Relaxed structures: FrVTe2

Films of FrVTe2 were cut with (001) or (100) faces. Each has the bulk's composition, and bare surfaces. Indices refer to the conventional cell of the ordered crystal (C2/c). The in-plane lattice was held at the bulk's, and all atoms relaxed.

The (100) surface of FrVTe2 (C2/c), 11.3 Å film, spin-polarized, relaxed in r2SCAN:
24
Lattice="6.4258 0 0 0 13.9148 0 0 0 23.3888" pbc="T T F"
Te 4.779 1.493 6.455
Te 1.566 12.422 6.455
V 3.166 0.012 7.852
V 6.379 13.903 7.852
Fr 0.046 4.678 8.118
Fr 3.259 9.237 8.118
Te 1.557 1.392 9.417
Te 4.769 12.523 9.417
Te 3.231 5.499 10.172
Te 0.018 8.416 10.172
Fr 4.807 1.98 11.694
V 1.594 6.944 11.694
V 4.807 6.971 11.694
Fr 1.594 11.935 11.694
Te 6.383 5.499 13.217
Te 3.17 8.416 13.217
Te 1.631 1.392 13.972
Te 4.844 12.523 13.972
Fr 3.141 4.678 15.271
Fr 6.354 9.237 15.271
V 0.021 0.012 15.537
V 3.234 13.903 15.537
Te 4.835 1.493 16.934
Te 1.622 12.422 16.934

The (100) surface of FrVTe2 (C2/c), 11.3 Å film, spin-polarized, relaxed in PBEsol:
24
Lattice="6.0826 0 0 0 13.5163 0 0 0 23.3888" pbc="T T F"
Te 4.528 1.461 6.522
Te 1.487 12.055 6.522
V 6.057 0.003 7.949
V 3.016 13.513 7.949
Fr 0.027 4.598 8.102
Fr 3.068 8.919 8.102
Te 1.505 1.411 9.469
Te 4.546 12.106 9.469
Te 3.046 5.303 10.144
Te 0.005 8.213 10.144
Fr 4.55 1.976 11.694
V 1.509 6.743 11.694
V 4.55 6.774 11.694
Fr 1.509 11.54 11.694
Te 6.054 5.303 13.244
Te 3.012 8.213 13.244
Te 1.512 1.411 13.92
Te 4.554 12.106 13.92
Fr 2.991 4.598 15.287
Fr 6.032 8.919 15.287
V 3.043 0.003 15.44
V 0.002 13.513 15.44
Te 4.572 1.461 16.867
Te 1.53 12.055 16.867
